Relaxed crystal structures

Ga2AsS (P4/mmm), relaxed in r2SCAN:
{"group": "P4/mmm", "cell": {"a": 3.734, "c": 5.213}, "sites": [["Ga", "1a", 0, 0, 0], ["Ga", "1d", 0.5, 0.5, 0.5], ["As", "1b", 0, 0, 0.5], ["S", "1c", 0.5, 0.5, 0]]}
